Relaxed point defects in SnSr3Se4 (I-43m)

Each is one defect in a periodic cell, named by the atoms that it adds and removes. Nearby atoms may have rearranged, and its site needn't be the most stable one. Unless it was free, the lattice is the bulk crystal's, which may come from another functional.

As in place of one Se atom (AsSe63Sn16Sr48, charge -1), relaxed in r2SCAN:
128
Lattice="-12.4567 -12.4567 0 -12.4567 0 -12.4567 0 -12.4567 -12.4567" pbc="T T T"
Sn -23.37 -23.371 -23.37
Sn -14.005 -14.006 -23.366
Sr -20.242 -20.243 -23.344
Sr -17.134 -17.134 -23.346
Se -14.019 -14.021 -20.281
Sr -10.9 -14.018 -20.263
Sr -14.017 -10.901 -20.263
Se -10.902 -10.903 -20.27
Sr -20.245 -23.343 -20.244
Sr -23.342 -20.246 -20.245
Se -20.215 -20.215 -20.215
Sn -17.138 -20.239 -20.24
Se -17.165 -17.166 -20.217
Sn -20.239 -17.139 -20.24
Sr -14.039 -17.138 -20.247
Sr -17.137 -14.04 -20.248
Se -17.166 -20.216 -17.166
Se -20.215 -17.168 -17.167
Sr -17.134 -23.345 -17.133
Sn -20.238 -20.239 -17.139
Sr -14.039 -20.244 -17.139
Sr -23.344 -17.134 -17.133
Sn -17.145 -17.146 -17.146
Se -14.052 -17.137 -17.14
Sr -10.889 -17.128 -17.127
Se -17.136 -14.053 -17.141
Sr -20.244 -14.04 -17.14
Sr -14.018 -14.018 -17.122
Se -10.918 -14.02 -17.131
Sr -7.791 -14.039 -17.102
Sr -17.128 -10.889 -17.128
Se -14.02 -10.918 -17.13
Sr -10.914 -10.914 -17.1
Se -7.794 -10.873 -17.134
Sr -14.038 -7.792 -17.102
Se -10.872 -7.795 -17.135
Se -17.14 -17.141 -14.053
Sn -14.006 -23.366 -14.008
Se -14.017 -20.279 -14.021
Sr -10.899 -20.264 -14.018
Sr -17.137 -20.248 -14.039
Sr -20.247 -17.139 -14.039
Sr -14.021 -17.12 -14.02
Se -10.923 -17.131 -14.018
Sr -7.794 -17.1 -14.038
Sn -23.365 -14.006 -14.008
Se -20.278 -14.018 -14.02
Sr -17.12 -14.023 -14.021
Sn -11.122 -14 -13.999
Se -7.697 -14.015 -14.018
Sr -4.639 -14.015 -14.014
Sn -14.005 -11.122 -14
Sr -20.263 -10.901 -14.017
Se -17.127 -10.924 -14.018
Se -10.928 -10.931 -13.975
Sr -7.809 -10.936 -14.012
Se -4.634 -10.896 -14.018
Sr -17.099 -7.795 -14.038
Sr -10.935 -7.81 -14.012
Se -7.798 -7.8 -14.048
Se -14.014 -7.699 -14.019
Sr -14.014 -4.64 -14.014
Se -10.895 -4.635 -14.017
As -13.949 -13.948 -13.948
Sn -14.002 -14.002 -11.125
Sr -14.015 -20.264 -10.903
Se -10.899 -20.27 -10.903
Sr -17.128 -17.129 -10.89
Se -14.021 -17.128 -10.92
Sr -10.914 -17.099 -10.913
Se -7.793 -17.132 -10.873
Sr -20.264 -14.015 -10.902
Se -17.128 -14.022 -10.922
Se -10.931 -13.975 -10.931
Sr -7.81 -14.01 -10.938
Se -4.634 -14.02 -10.894
Se -20.269 -10.9 -10.903
Sr -17.098 -10.914 -10.912
Se -13.974 -10.931 -10.931
Sn -10.94 -10.941 -10.942
Se -7.805 -10.898 -10.901
Sr -4.652 -10.905 -10.903
Se -1.523 -10.932 -10.931
Se -17.132 -7.793 -10.874
Sr -14.009 -7.81 -10.938
Se -10.897 -7.806 -10.902
Sr -7.788 -7.788 -10.887
Se -4.675 -7.787 -10.88
Sr -10.905 -4.654 -10.903
Se -7.787 -4.675 -10.88
Se -14.02 -4.634 -10.893
Se -10.931 -1.525 -10.93
Sr -14.038 -17.1 -7.793
Se -10.873 -17.137 -7.792
Sr -17.099 -14.039 -7.794
Sr -10.937 -14.013 -7.809
Se -7.796 -14.047 -7.8
Se -17.135 -10.874 -7.791
Sr -14.012 -10.938 -7.809
Se -10.9 -10.901 -7.806
Sr -7.791 -10.886 -7.79
Se -4.679 -10.88 -7.785
Se -14.046 -7.797 -7.799
Sr -10.885 -7.792 -7.791
Se -7.755 -7.756 -7.755
Sn -4.681 -7.774 -7.774
Se -1.587 -7.776 -7.779
Se -10.879 -4.68 -7.785
Sn -7.773 -4.682 -7.774
Se -4.712 -4.713 -7.761
Se -7.775 -1.588 -7.779
Se -14.017 -14.019 -7.698
Sr -10.904 -10.905 -4.655
Se -7.787 -10.879 -4.677
Se -10.878 -7.788 -4.678
Sn -7.772 -7.773 -4.682
Se -4.713 -7.76 -4.713
Se -7.759 -4.714 -4.713
Sn -4.678 -4.679 -4.678
Se -1.589 -4.674 -4.677
Se -4.674 -1.591 -4.678
Sr -14.011 -14.012 -4.64
Se -10.89 -14.019 -4.635
Se -14.018 -10.89 -4.635
Se -7.777 -7.778 -1.589
Se -4.677 -4.678 -1.591
Se -10.928 -10.929 -1.526
Se -1.515 -1.515 -1.515

As in place of one Se atom (AsSe63Sn16Sr48, charge +1), relaxed in r2SCAN:
128
Lattice="-12.4567 -12.4567 0 -12.4567 0 -12.4567 0 -12.4567 -12.4567" pbc="T T T"
Sn -23.379 -23.379 -23.36
Sr -20.243 -20.242 -23.34
Sr -17.136 -17.134 -23.339
Sn -14.016 -14.015 -23.349
Se -14.021 -14.02 -20.257
Se -10.908 -10.908 -20.26
Sr -20.25 -23.335 -20.231
Sr -23.337 -20.248 -20.232
Se -20.207 -20.205 -20.207
Sn -17.154 -20.23 -20.221
Sn -20.231 -17.153 -20.22
Se -17.174 -17.172 -20.199
Sr -14.039 -17.138 -20.234
Sr -17.139 -14.036 -20.235
Sr -10.904 -14.018 -20.248
Sr -14.019 -10.902 -20.247
Se -17.165 -20.206 -17.161
Se -20.207 -17.163 -17.161
Sr -17.138 -23.336 -17.126
Sn -20.241 -20.24 -17.126
Sr -14.036 -20.248 -17.125
Sn -17.158 -17.156 -17.132
Sr -23.338 -17.135 -17.127
Se -14.047 -17.121 -17.116
Sr -10.885 -17.132 -17.118
Sr -20.251 -14.034 -17.126
Se -17.123 -14.045 -17.117
Sr -14.025 -14.022 -17.129
Se -10.934 -14.02 -17.085
Sr -7.792 -14.034 -17.1
Sr -17.134 -10.883 -17.117
Se -14.022 -10.931 -17.083
Sr -10.912 -10.91 -17.086
Se -7.796 -10.874 -17.124
Sr -14.036 -7.789 -17.101
Se -10.876 -7.794 -17.125
Sn -14.007 -23.368 -13.971
Se -14.016 -20.265 -13.997
Sr -10.899 -20.265 -14.009
Sr -17.136 -20.246 -14.032
Sr -20.247 -17.136 -14.033
Se -17.136 -17.135 -14.029
Sr -14.022 -17.141 -14.023
Se -10.92 -17.111 -14.001
Sr -7.789 -17.114 -14.03
Sn -23.368 -14.005 -13.971
Se -20.267 -14.015 -13.998
Sr -17.143 -14.021 -14.022
Sn -11.038 -14.012 -13.958
Se -7.733 -14.011 -14.002
Sr -4.647 -14.017 -14.009
Sn -14.011 -11.033 -13.959
Sr -20.266 -10.898 -14.009
Se -17.114 -10.918 -14.002
Sr -7.802 -10.916 -14.014
Se -4.634 -10.901 -14.005
Sr -17.116 -7.788 -14.03
Sr -10.917 -7.8 -14.016
Se -7.791 -7.791 -14.036
Se -14.013 -7.734 -14.003
Sr -14.017 -4.646 -14.008
Se -10.902 -4.633 -14.005
Se -10.925 -10.92 -13.944
As -13.94 -13.937 -13.681
Sn -13.991 -14.003 -10.996
Sr -14.016 -20.271 -10.896
Se -10.912 -20.266 -10.893
Sr -17.149 -17.145 -10.877
Sr -10.895 -17.135 -10.896
Se -7.799 -17.121 -10.866
Se -14.021 -16.925 -10.899
Sr -20.27 -14.015 -10.896
Se -16.934 -14.019 -10.899
Se -11.134 -14.003 -10.918
Sr -7.815 -14.017 -10.919
Se -4.649 -14.018 -10.887
Se -13.998 -11.128 -10.918
Se -20.267 -10.911 -10.893
Sr -17.134 -10.895 -10.897
Sn -10.864 -10.855 -10.936
Se -7.838 -10.9 -10.894
Sr -4.656 -10.903 -10.895
Se -1.525 -10.932 -10.934
Se -17.123 -7.797 -10.866
Sr -14.019 -7.816 -10.919
Se -10.903 -7.841 -10.895
Sr -7.78 -7.78 -10.881
Se -4.663 -7.783 -10.87
Sr -10.905 -4.654 -10.896
Se -7.786 -4.663 -10.87
Se -14.019 -4.647 -10.886
Se -10.932 -1.524 -10.934
Se -14.02 -14.018 -8.221
Sr -14.042 -17.165 -7.777
Se -10.891 -17.132 -7.784
Sr -17.167 -14.04 -7.779
Sr -10.871 -14.016 -7.798
Se -7.789 -14.037 -7.797
Se -17.133 -10.889 -7.784
Sr -14.017 -10.869 -7.798
Se -10.906 -10.905 -7.8
Sr -7.792 -10.877 -7.769
Se -4.681 -10.874 -7.778
Se -14.039 -7.787 -7.796
Sr -10.879 -7.791 -7.769
Sn -4.698 -7.781 -7.755
Se -1.585 -7.786 -7.784
Se -10.876 -4.68 -7.779
Sn -7.783 -4.696 -7.756
Se -4.705 -4.703 -7.754
Se -7.788 -1.585 -7.784
Se -7.753 -7.751 -7.749
Se -10.927 -14.018 -4.674
Se -14.02 -10.925 -4.673
Se -7.79 -10.88 -4.663
Se -10.882 -7.788 -4.664
Sn -7.779 -7.778 -4.667
Se -4.712 -7.753 -4.703
Se -7.755 -4.71 -4.704
Sn -4.699 -4.696 -4.672
Se -1.584 -4.644 -4.693
Se -4.645 -1.583 -4.694
Sr -14.012 -14.011 -4.584
Sr -10.904 -10.902 -4.644
Se -7.783 -7.782 -1.581
Se -4.676 -4.676 -1.587
Se -10.937 -10.936 -1.509
Se -1.512 -1.511 -1.508

As in place of one Se atom (AsSe63Sn16Sr48, charge +3), relaxed in r2SCAN:
128
Lattice="-12.4567 -12.4567 0 -12.4567 0 -12.4567 0 -12.4567 -12.4567" pbc="T T T"
Sn -23.383 -23.372 -23.372
Sn -14.012 -13.993 -23.361
Sr -20.244 -20.229 -23.33
Sr -17.136 -17.125 -23.336
Se -14.012 -13.994 -20.254
Sr -10.892 -14.009 -20.257
Sr -14.011 -10.894 -20.282
Sr -20.247 -23.329 -20.232
Sr -23.327 -20.235 -20.234
Se -20.2 -20.199 -20.199
Sn -17.16 -20.212 -20.213
Se -17.168 -17.165 -20.199
Sn -20.226 -17.14 -20.231
Sr -14.03 -17.125 -20.249
Sr -17.136 -14.031 -20.242
Se -10.922 -10.898 -20.245
Se -17.17 -20.198 -17.165
Se -20.196 -17.167 -17.166
Sn -17.166 -17.158 -17.158
Sr -14.02 -14.064 -17.159
Sr -17.136 -23.335 -17.125
Sn -20.226 -20.23 -17.14
Sr -14.03 -20.246 -17.127
Sr -23.326 -17.138 -17.135
Se -14.033 -17.125 -17.128
Sr -10.869 -17.133 -17.131
Sr -20.243 -14.036 -17.132
Se -17.114 -14.031 -17.124
Se -10.921 -14.014 -17.075
Sr -7.777 -14.035 -17.12
Sr -17.151 -10.882 -17.13
Sr -10.879 -10.903 -17.111
Se -7.795 -10.877 -17.111
Sr -14.032 -7.782 -17.144
Se -10.895 -7.796 -17.119
Se -14.011 -10.957 -16.807
Sr -14.025 -17.16 -14.065
Sn -14.015 -23.358 -13.994
Se -14.011 -20.254 -13.996
Sr -10.893 -20.258 -14.009
Sr -17.137 -20.242 -14.031
Sr -20.246 -17.132 -14.035
Se -17.118 -17.124 -14.03
Se -10.926 -17.075 -14.012
Sr -7.781 -17.117 -14.034
Sn -23.374 -13.981 -13.981
Se -20.246 -13.997 -13.999
Sr -17.155 -14.039 -14.04
Sn -10.948 -14.016 -14.014
Se -7.76 -14.002 -14.007
Sr -4.644 -14.014 -14.013
Sn -13.985 -10.991 -13.974
Sr -20.276 -10.897 -14.005
Se -16.868 -10.908 -13.99
Se -11.14 -10.916 -13.969
Sr -7.805 -10.905 -14.012
Se -4.642 -10.9 -14.004
Se -14.013 -8.225 -13.973
Sr -17.163 -7.777 -14.028
Sr -10.865 -7.797 -14.014
Se -7.788 -7.799 -14.029
Se -10.926 -4.671 -14.01
Sr -14.009 -4.595 -14.012
As -13.924 -13.72 -13.72
Se -14.013 -16.813 -10.957
Sn -13.986 -13.978 -10.991
Se -13.988 -11.041 -11.043
Sr -14.009 -20.28 -10.897
Se -10.917 -20.245 -10.898
Sr -17.15 -17.131 -10.884
Sr -10.882 -17.111 -10.901
Se -7.795 -17.108 -10.877
Sr -20.276 -14.003 -10.898
Se -16.869 -13.99 -10.91
Se -11.142 -13.969 -10.912
Sr -7.805 -14.009 -10.909
Se -4.641 -14.007 -10.898
Se -20.241 -10.902 -10.906
Sr -17.134 -10.866 -10.867
Se -7.848 -10.892 -10.895
Sr -4.653 -10.895 -10.894
Se -1.513 -10.934 -10.934
Se -17.12 -7.78 -10.879
Se -10.901 -7.827 -10.893
Sr -7.773 -7.764 -10.873
Se -4.65 -7.768 -10.864
Se -14.013 -4.671 -10.923
Sr -10.896 -4.641 -10.898
Se -7.778 -4.646 -10.877
Se -10.934 -1.503 -10.942
Sn -10.854 -10.841 -10.839
Sr -14.018 -7.799 -10.849
Se -14.01 -13.97 -8.228
Sr -14.031 -17.143 -7.784
Se -10.895 -17.121 -7.792
Sr -17.16 -14.028 -7.779
Sr -10.859 -14.015 -7.795
Se -7.784 -14.027 -7.799
Se -17.123 -10.879 -7.78
Se -10.903 -10.893 -7.827
Sr -7.775 -10.871 -7.766
Se -4.653 -10.864 -7.767
Sr -14.021 -10.845 -7.801
Se -14.029 -7.775 -7.778
Sr -10.865 -7.769 -7.768
Sn -4.702 -7.761 -7.763
Se -1.576 -7.784 -7.786
Se -10.866 -4.665 -7.785
Sn -7.781 -4.68 -7.77
Se -4.687 -4.69 -7.764
Se -7.778 -1.575 -7.795
Se -7.741 -7.745 -7.746
Se -10.925 -14.012 -4.669
Se -14.012 -10.923 -4.672
Se -10.866 -7.788 -4.663
Sn -7.781 -7.768 -4.68
Se -4.69 -7.761 -4.692
Se -7.74 -4.709 -4.707
Sn -4.707 -4.695 -4.695
Se -1.572 -4.669 -4.671
Se -4.637 -1.591 -4.695
Sr -14.008 -14.013 -4.595
Sr -10.896 -10.899 -4.642
Se -7.779 -10.877 -4.648
Se -7.782 -7.794 -1.576
Se -4.641 -4.693 -1.591
Se -10.932 -10.941 -1.504
Se -1.502 -1.512 -1.512

As in place of one Se atom (AsSe63Sn16Sr48, atomic moments summing to 0.6 μB), relaxed in r2SCAN:
128
Lattice="-12.4567 -12.4567 0 -12.4567 0 -12.4567 0 -12.4567 -12.4567" pbc="T T T"
Sn -23.377 -23.376 -23.367
Sn -14.007 -14.006 -23.367
Sr -20.243 -20.242 -23.339
Sr -17.136 -17.134 -23.34
Se -14.023 -14.022 -20.262
Sr -10.904 -14.021 -20.254
Sr -14.022 -10.903 -20.254
Se -10.906 -10.906 -20.264
Sr -20.245 -23.339 -20.24
Sr -23.34 -20.245 -20.24
Se -20.21 -20.209 -20.207
Sn -17.144 -20.236 -20.229
Se -17.17 -17.169 -20.207
Sn -20.237 -17.143 -20.228
Sr -14.041 -17.139 -20.235
Sr -17.14 -14.04 -20.236
Se -17.164 -20.213 -17.162
Se -20.214 -17.163 -17.162
Sr -17.133 -23.342 -17.13
Sn -20.236 -20.235 -17.133
Sr -14.037 -20.243 -17.132
Sn -17.153 -17.152 -17.139
Sr -23.343 -17.131 -17.132
Se -14.051 -17.129 -17.122
Sr -10.887 -17.136 -17.121
Se -17.131 -14.05 -17.123
Sr -20.245 -14.036 -17.132
Sr -14.025 -14.023 -17.111
Se -10.925 -14.021 -17.101
Sr -7.79 -14.037 -17.102
Sr -17.136 -10.886 -17.121
Se -14.023 -10.923 -17.102
Sr -10.912 -10.91 -17.089
Se -7.793 -10.872 -17.128
Sr -14.039 -7.789 -17.104
Se -10.874 -7.791 -17.129
Sn -14.007 -23.368 -13.999
Se -14.015 -20.273 -14.011
Sr -10.898 -20.258 -14.015
Sr -17.134 -20.243 -14.035
Sr -20.242 -17.134 -14.035
Se -17.135 -17.136 -14.04
Sr -14.02 -17.133 -14.014
Se -10.917 -17.112 -14.007
Sr -7.79 -17.112 -14.032
Sn -23.368 -14.005 -14
Se -20.273 -14.015 -14.011
Sr -17.134 -14.02 -14.013
Sn -11.056 -14.011 -13.971
Se -7.72 -14.012 -14.006
Sr -4.639 -14.016 -14.014
Sn -14.015 -11.054 -13.969
Sr -20.259 -10.898 -14.014
Se -17.111 -10.917 -14.008
Se -10.922 -10.922 -13.951
Sr -7.802 -10.92 -14.014
Se -4.635 -10.895 -14.013
Sr -17.112 -7.789 -14.032
Sr -10.92 -7.803 -14.015
Se -7.791 -7.791 -14.039
Se -14.012 -7.72 -14.007
Sr -14.017 -4.638 -14.013
Se -10.896 -4.636 -14.012
As -13.938 -13.936 -13.827
Sn -13.963 -13.968 -11.087
Sr -14.016 -20.254 -10.896
Se -10.904 -20.276 -10.902
Sr -17.135 -17.132 -10.882
Sr -10.907 -17.128 -10.9
Se -7.796 -17.126 -10.869
Se -14.019 -17.048 -10.903
Sr -20.255 -14.014 -10.897
Se -17.052 -14.019 -10.903
Se -11.037 -13.991 -10.931
Sr -7.822 -14.017 -10.919
Se -4.651 -14.019 -10.888
Se -13.991 -11.035 -10.933
Se -20.277 -10.903 -10.901
Sr -17.128 -10.908 -10.9
Sn -10.884 -10.882 -10.937
Se -7.826 -10.901 -10.899
Sr -4.654 -10.905 -10.899
Se -1.527 -10.934 -10.933
Se -17.127 -7.795 -10.87
Sr -14.019 -7.822 -10.919
Se -10.902 -7.826 -10.901
Sr -7.784 -7.783 -10.88
Se -4.672 -7.787 -10.875
Sr -10.907 -4.653 -10.898
Se -7.79 -4.67 -10.875
Se -14.021 -4.649 -10.888
Se -10.935 -1.526 -10.932
Se -14.017 -14.017 -7.872
Sr -14.039 -17.125 -7.786
Se -10.879 -17.132 -7.787
Sr -17.126 -14.038 -7.787
Sr -10.91 -14.014 -7.798
Se -7.795 -14.042 -7.794
Se -17.133 -10.877 -7.786
Sr -14.014 -10.91 -7.799
Se -10.906 -10.905 -7.803
Sr -7.798 -10.882 -7.777
Se -4.685 -10.88 -7.781
Se -14.042 -7.795 -7.793
Sr -10.883 -7.797 -7.777
Sn -4.686 -7.778 -7.767
Se -1.587 -7.782 -7.778
Se -10.881 -4.683 -7.781
Sn -7.779 -4.685 -7.767
Se -4.712 -4.711 -7.753
Se -7.783 -1.586 -7.778
Se -7.754 -7.753 -7.749
Sr -14.015 -14.014 -4.67
Sr -10.904 -10.903 -4.655
Se -7.793 -10.881 -4.668
Se -10.881 -7.792 -4.669
Sn -7.775 -7.774 -4.676
Se -4.713 -7.754 -4.706
Se -7.755 -4.712 -4.707
Sn -4.683 -4.682 -4.674
Se -1.586 -4.665 -4.682
Se -4.666 -1.585 -4.684
Se -10.904 -14.016 -4.649
Se -14.018 -10.902 -4.649
Se -7.781 -7.782 -1.582
Se -4.678 -4.678 -1.583
Se -10.931 -10.93 -1.524
Se -1.51 -1.509 -1.528

As in place of one Se atom (AsSe63Sn16Sr48, charge +2, atomic moments summing to 0.6 μB), relaxed in r2SCAN:
128
Lattice="-12.4567 -12.4567 0 -12.4567 0 -12.4567 0 -12.4567 -12.4567" pbc="T T T"
Sn -23.38 -23.38 -23.367
Sn -14.014 -14.014 -23.36
Sr -20.244 -20.243 -23.334
Sr -17.13 -17.129 -23.337
Se -14.009 -14.01 -20.259
Se -10.906 -10.907 -20.262
Sr -20.246 -23.331 -20.234
Sr -23.333 -20.246 -20.235
Se -20.205 -20.203 -20.202
Sn -17.157 -20.22 -20.216
Sn -20.221 -17.157 -20.215
Se -17.168 -17.166 -20.2
Sr -14.032 -17.13 -20.238
Sr -17.13 -14.031 -20.239
Sr -10.897 -14.012 -20.248
Sr -14.012 -10.896 -20.248
Se -17.164 -20.205 -17.156
Se -20.205 -17.163 -17.157
Sr -14.03 -14.026 -17.151
Sr -17.131 -23.335 -17.12
Sn -20.233 -20.231 -17.132
Sr -14.033 -20.247 -17.121
Sn -17.165 -17.164 -17.146
Sr -23.336 -17.13 -17.12
Se -14.037 -17.116 -17.116
Sr -10.873 -17.145 -17.121
Sr -20.248 -14.031 -17.121
Se -17.118 -14.036 -17.117
Sr -7.776 -14.035 -17.118
Sr -17.144 -10.872 -17.12
Sr -10.899 -10.895 -17.119
Se -7.79 -10.878 -17.12
Sr -14.036 -7.775 -17.116
Se -10.878 -7.789 -17.121
Se -10.926 -14.014 -17.016
Se -14.016 -10.924 -17.03
Sn -14.002 -23.379 -13.964
Se -14.012 -20.258 -13.991
Sr -10.897 -20.265 -14.005
Sr -17.134 -20.249 -14.028
Sr -20.249 -17.134 -14.028
Se -17.129 -17.129 -14.026
Sr -14.028 -17.142 -14.036
Se -10.915 -17.074 -13.998
Sr -7.783 -17.132 -14.03
Sn -23.379 -14.002 -13.964
Se -20.26 -14.012 -13.991
Sr -17.144 -14.027 -14.037
Sn -10.958 -13.98 -13.979
Se -7.826 -14.01 -13.996
Sr -4.657 -14.013 -14.006
Se -11 -11.011 -13.968
Sr -20.267 -10.897 -14.004
Se -17.084 -10.918 -13.998
Sn -13.984 -10.95 -13.978
Sr -7.804 -10.901 -14.014
Se -4.65 -10.907 -14.002
Sr -17.129 -7.784 -14.03
Se -14.009 -7.804 -13.998
Sr -10.904 -7.805 -14.016
Se -7.794 -7.793 -14.03
Sr -14.014 -4.652 -14.005
Se -10.906 -4.648 -14.001
As -13.827 -13.834 -13.679
Sn -13.988 -13.993 -10.962
Sr -14.009 -20.28 -10.894
Se -10.913 -20.262 -10.895
Sr -17.149 -17.147 -10.873
Sr -10.878 -17.135 -10.886
Se -7.789 -17.119 -10.869
Se -14.009 -16.875 -10.91
Sr -20.28 -14.008 -10.895
Se -16.872 -14.009 -10.913
Se -11.102 -13.988 -10.938
Sr -7.805 -14.018 -10.893
Se -4.649 -14.014 -10.896
Se -13.987 -11.106 -10.933
Se -20.264 -10.912 -10.893
Sr -17.135 -10.878 -10.887
Se -7.843 -10.9 -10.89
Sr -4.65 -10.901 -10.896
Se -1.519 -10.934 -10.934
Se -17.121 -7.788 -10.868
Sr -14.019 -7.805 -10.898
Se -10.901 -7.843 -10.891
Sr -7.771 -7.77 -10.872
Se -4.652 -7.78 -10.868
Se -7.782 -4.65 -10.867
Se -14.014 -4.646 -10.894
Sr -10.903 -4.649 -10.896
Se -10.934 -1.518 -10.932
Sn -10.85 -10.847 -10.834
Se -14.003 -14.004 -8.202
Sr -14.035 -17.159 -7.77
Se -10.889 -17.131 -7.777
Sr -17.159 -14.034 -7.771
Sr -10.856 -14.024 -7.789
Se -7.78 -14.031 -7.788
Se -17.131 -10.888 -7.777
Sr -14.024 -10.856 -7.788
Se -10.901 -10.901 -7.815
Sr -7.774 -10.869 -7.76
Se -4.666 -10.866 -7.78
Se -14.032 -7.779 -7.789
Sr -10.87 -7.773 -7.76
Sn -4.694 -7.775 -7.757
Se -1.579 -7.78 -7.788
Se -10.867 -4.665 -7.78
Sn -7.775 -4.695 -7.756
Se -4.695 -4.693 -7.751
Se -7.781 -1.579 -7.789
Se -7.744 -7.743 -7.744
Se -10.925 -14.014 -4.667
Se -14.015 -10.924 -4.667
Se -7.798 -10.875 -4.655
Se -10.877 -7.797 -4.656
Sn -7.779 -7.779 -4.663
Se -4.708 -7.742 -4.703
Se -7.743 -4.706 -4.703
Sn -4.696 -4.696 -4.672
Se -1.582 -4.639 -4.684
Se -4.642 -1.581 -4.684
Sr -14.007 -14.006 -4.57
Sr -10.906 -10.904 -4.632
Se -7.787 -7.787 -1.577
Se -4.67 -4.668 -1.586
Se -10.944 -10.942 -1.502
Se -1.521 -1.518 -1.498
